Relaxed structures: P-3m1 MgO2H2(0001) on Fm-3m Li2Te(111)

7 cells of MgO2H2(0001) on 3 of Li2Te(111), with [5-4-10] along [1-21]; the film is strained by −3.8% and −3.8% in the plane and +1.5% along its normal. The learned potential PET-MAD placed the film on the substrate, for up to three pairs of terminations. DFT then relaxed up to 6 Å on each side of the interface, with the rest of the substrate held and the rest of the film rigid, and the same atoms of each slab alone.

The interface (56 H, 30 Li, 28 Mg, 56 O and 15 Te atoms), relaxed in r2SCAN+rVV10:
185
Lattice="0 7.9413 0 -6.8773 -3.9706 0 0 0 50.4" pbc="T T F"
Li -6.871 1.327 7.252
Li -2.286 1.327 7.252
Li -4.578 5.297 7.252
Te -6.872 -1.322 7.919
Te -4.58 2.649 7.919
Te -2.288 6.619 7.919
Li -6.87 -3.966 8.885
Li -4.577 0.005 8.885
Li -2.285 3.975 8.885
Li -2.293 -1.324 10.73
Li -4.586 2.646 10.73
Li -0.001 2.646 10.73
Te -4.585 0 11.668
Te 0 0 11.668
Te -2.292 3.971 11.668
Li -4.585 -2.647 12.604
Li -2.292 1.324 12.604
Li 0 5.294 12.604
Li -4.585 0 14.476
Li 0 0 14.476
Li -2.292 3.971 14.476
Te -4.585 -2.647 15.412
Te -2.292 1.324 15.412
Te 0 5.294 15.412
Li -2.292 -1.324 16.348
Li -4.585 2.647 16.348
Li 0 2.647 16.348
Li -4.585 -2.647 18.219
Li -2.292 1.324 18.219
Li 0 5.294 18.219
Te -6.87 -1.32 19.134
Te -4.58 2.65 19.143
Te -2.308 6.601 19.139
Li -0.019 -0.01 20
Li -4.585 0.016 20.08
Li -2.274 3.948 20.082
Li -6.831 -1.428 21.927
Li -2.452 -1.378 21.938
Li -4.517 2.725 21.952
Te -0.098 -0.043 22.74
Te -4.585 0.025 22.883
Li -6.869 1.311 22.936
Te -2.236 3.904 22.898
Li -2.28 1.216 24.069
Li -5.528 -3.01 24.939
H -3.064 -0.9 25.122
H -4.969 1.467 25.133
H -5.758 -0.863 25.15
H -1.779 2.77 25.247
H -3.503 4.232 25.194
H -1.183 4.884 25.209
H -0.209 7.533 25.176
O -5.85 -1.338 25.995
O -1.962 2.135 25.96
O -3.958 4.382 26.042
O -2.896 -0.73 26.056
O -4.955 1.524 26.096
O -6.836 3.825 26.079
O -1.016 4.906 26.159
Mg -3.289 0.981 27.044
Mg -4.213 -1.838 27.146
Mg -0.348 1.56 27.082
Mg -6.229 0.392 27.169
Mg -5.243 3.202 27.155
Mg -1.298 6.643 27.166
Mg -2.313 3.813 27.266
O -5.567 -2.987 28.141
O -4.574 -0.159 28.216
O -1.661 0.438 28.158
O -3.609 2.644 28.224
O -0.646 3.211 28.239
O -6.55 2.097 28.256
O -2.623 5.526 28.273
H -5.585 -2.942 29.1
H -4.367 -0.065 29.148
H -1.69 0.639 29.097
H -6.718 2.126 29.2
H -3.699 2.447 29.16
H -0.434 3.101 29.17
H -2.75 5.521 29.225
H -5.663 -1.197 29.831
H -2.771 -0.716 29.817
H -5.126 1.529 29.826
H -1.966 2.317 29.822
H -3.957 4.248 29.812
H -1.054 4.846 29.81
H -0.032 7.829 29.803
O -5.889 -1.283 30.761
O -2.941 -0.715 30.761
O -4.906 1.553 30.761
O -1.959 2.121 30.761
O -6.871 3.822 30.761
O -3.924 4.39 30.761
O -0.976 4.957 30.761
Mg -4.251 -1.85 31.829
Mg -6.216 0.418 31.829
Mg -3.269 0.986 31.829
Mg -0.321 1.553 31.829
Mg -5.234 3.255 31.829
Mg -2.286 3.822 31.829
Mg -1.304 6.658 31.829
O -5.561 -2.986 32.895
O -4.578 -0.149 32.895
O -1.631 0.418 32.895
O -6.543 2.12 32.895
O -3.596 2.687 32.895
O -0.648 3.254 32.895
O -2.614 5.523 32.895
H -5.562 -2.987 33.858
H -4.579 -0.15 33.858
H -1.632 0.417 33.858
H -6.544 2.119 33.858
H -3.597 2.686 33.858
H -0.649 3.253 33.858
H -2.614 5.522 33.858
H -5.889 -1.284 34.441
H -2.942 -0.717 34.441
H -4.907 1.552 34.441
H -1.959 2.119 34.441
H -6.872 3.821 34.441
H -3.924 4.388 34.441
H -0.977 4.955 34.441
O -5.889 -1.283 35.404
O -2.941 -0.715 35.404
O -4.906 1.553 35.404
O -1.959 2.121 35.404
O -6.871 3.822 35.404
O -3.924 4.39 35.404
O -0.976 4.957 35.404
Mg -4.251 -1.85 36.471
Mg -6.216 0.418 36.471
Mg -3.269 0.986 36.471
Mg -0.321 1.553 36.471
Mg -5.234 3.255 36.471
Mg -2.286 3.822 36.471
Mg -1.304 6.658 36.471
O -5.561 -2.986 37.538
O -4.578 -0.149 37.538
O -1.631 0.418 37.538
O -6.543 2.12 37.538
O -3.596 2.687 37.538
O -0.648 3.254 37.538
O -2.614 5.523 37.538
H -5.562 -2.987 38.501
H -4.579 -0.15 38.501
H -1.632 0.417 38.501
H -6.544 2.119 38.501
H -3.597 2.686 38.501
H -0.649 3.253 38.501
H -2.614 5.522 38.501
H -5.888 -1.285 39.128
H -2.94 -0.718 39.128
H -4.905 1.551 39.128
H -1.958 2.118 39.128
H -6.87 3.82 39.128
H -3.923 4.387 39.128
H -0.975 4.954 39.128
O -5.887 -1.289 40.085
O -2.94 -0.722 40.085
O -4.905 1.547 40.085
O -1.957 2.114 40.085
O -6.87 3.816 40.085
O -3.922 4.383 40.085
O -0.975 4.95 40.085
Mg -4.249 -1.855 41.159
Mg -6.214 0.414 41.159
Mg -3.267 0.981 41.159
Mg -0.32 1.548 41.159
Mg -5.232 3.25 41.159
Mg -2.284 3.817 41.159
Mg -1.302 6.653 41.159
O -5.559 -2.99 42.213
O -4.576 -0.154 42.213
O -1.629 0.413 42.213
O -6.541 2.115 42.213
O -3.594 2.682 42.213
O -0.646 3.25 42.213
O -2.611 5.519 42.213
H -5.566 -3.002 43.166
H -4.583 -0.166 43.166
H -1.636 0.402 43.166
H -6.548 2.103 43.166
H -3.601 2.671 43.166
H -0.653 3.238 43.166
H -2.618 5.507 43.166

The strained slab of P-3m1 MgO2H2(0001) alone (56 H, 28 Mg and 56 O atoms), relaxed in r2SCAN+rVV10:
140
Lattice="0 7.9413 0 -6.8773 -3.9706 0 0 0 32" pbc="T T F"
H -5.855 -1.285 6.979
H -2.915 -0.758 6.969
H -4.95 1.561 6.974
H -1.928 2.155 6.973
H -6.861 3.809 6.984
H -3.914 4.34 6.992
H -0.992 4.93 6.99
O -5.883 -1.29 7.932
O -2.937 -0.733 7.922
O -4.917 1.549 7.927
O -1.953 2.122 7.926
O -6.87 3.811 7.938
O -3.922 4.372 7.945
O -0.981 4.944 7.944
Mg -4.248 -1.861 8.992
Mg -6.216 0.41 8.997
Mg -3.268 0.978 8.957
Mg -0.318 1.546 8.988
Mg -5.236 3.244 9.009
Mg -2.286 3.81 9.016
Mg -1.305 6.649 8.999
O -5.561 -2.99 10.066
O -4.572 -0.154 10.055
O -1.637 0.414 10.053
O -6.546 2.109 10.073
O -3.596 2.666 10.066
O -0.644 3.242 10.072
O -2.614 5.516 10.073
H -5.559 -2.975 11.025
H -4.488 -0.084 11.008
H -1.67 0.476 11.01
H -6.641 2.13 11.027
H -3.599 2.556 11.019
H -0.537 3.231 11.025
H -2.685 5.489 11.029
H -5.78 -1.259 11.664
H -2.888 -0.749 11.659
H -5.018 1.571 11.664
H -1.917 2.196 11.661
H -3.942 4.289 11.662
H -1.033 4.914 11.659
H -0.014 7.82 11.658
O -5.89 -1.288 12.616
O -2.943 -0.721 12.616
O -4.908 1.548 12.616
O -1.96 2.116 12.616
O -6.873 3.817 12.616
O -3.925 4.384 12.616
O -0.978 4.952 12.616
Mg -4.253 -1.856 13.684
Mg -6.218 0.413 13.684
Mg -3.271 0.98 13.684
Mg -0.323 1.548 13.684
Mg -5.236 3.249 13.684
Mg -2.288 3.817 13.684
Mg -1.306 6.653 13.684
O -5.563 -2.991 14.75
O -4.58 -0.154 14.75
O -1.633 0.413 14.75
O -6.545 2.114 14.75
O -3.598 2.682 14.75
O -0.65 3.249 14.75
O -2.615 5.518 14.75
H -5.563 -2.992 15.713
H -4.581 -0.156 15.713
H -1.634 0.412 15.713
H -6.546 2.113 15.713
H -3.599 2.68 15.713
H -0.651 3.248 15.713
H -2.616 5.517 15.713
H -5.891 -1.29 16.296
H -2.943 -0.722 16.296
H -4.909 1.547 16.296
H -1.961 2.114 16.296
H -6.873 3.816 16.296
H -3.926 4.383 16.296
H -0.979 4.95 16.296
O -5.89 -1.288 17.259
O -2.943 -0.721 17.259
O -4.908 1.548 17.259
O -1.96 2.116 17.259
O -6.873 3.817 17.259
O -3.925 4.384 17.259
O -0.978 4.952 17.259
Mg -4.253 -1.856 18.326
Mg -6.218 0.413 18.326
Mg -3.271 0.98 18.326
Mg -0.323 1.548 18.326
Mg -5.236 3.249 18.326
Mg -2.288 3.817 18.326
Mg -1.306 6.653 18.326
O -5.563 -2.991 19.393
O -4.58 -0.154 19.393
O -1.633 0.413 19.393
O -6.545 2.114 19.393
O -3.598 2.682 19.393
O -0.65 3.249 19.393
O -2.615 5.518 19.393
H -5.563 -2.992 20.356
H -4.581 -0.156 20.356
H -1.634 0.412 20.356
H -6.546 2.113 20.356
H -3.599 2.68 20.356
H -0.651 3.248 20.356
H -2.616 5.517 20.356
H -5.89 -1.291 20.983
H -2.942 -0.723 20.983
H -4.907 1.545 20.983
H -1.96 2.113 20.983
H -6.872 3.814 20.983
H -3.925 4.382 20.983
H -0.977 4.949 20.983
O -5.889 -1.294 21.94
O -2.942 -0.727 21.94
O -4.907 1.542 21.94
O -1.959 2.109 21.94
O -6.871 3.811 21.94
O -3.924 4.378 21.94
O -0.977 4.945 21.94
Mg -4.251 -1.861 23.014
Mg -6.216 0.409 23.014
Mg -3.269 0.976 23.014
Mg -0.321 1.543 23.014
Mg -5.234 3.245 23.014
Mg -2.286 3.812 23.014
Mg -1.304 6.648 23.014
O -5.56 -2.995 24.068
O -4.578 -0.159 24.068
O -1.63 0.408 24.068
O -6.543 2.11 24.068
O -3.595 2.677 24.068
O -0.648 3.244 24.068
O -2.613 5.513 24.068
H -5.567 -3.007 25.021
H -4.585 -0.171 25.021
H -1.638 0.397 25.021
H -6.55 2.098 25.021
H -3.603 2.665 25.021
H -0.655 3.233 25.021
H -2.62 5.502 25.021
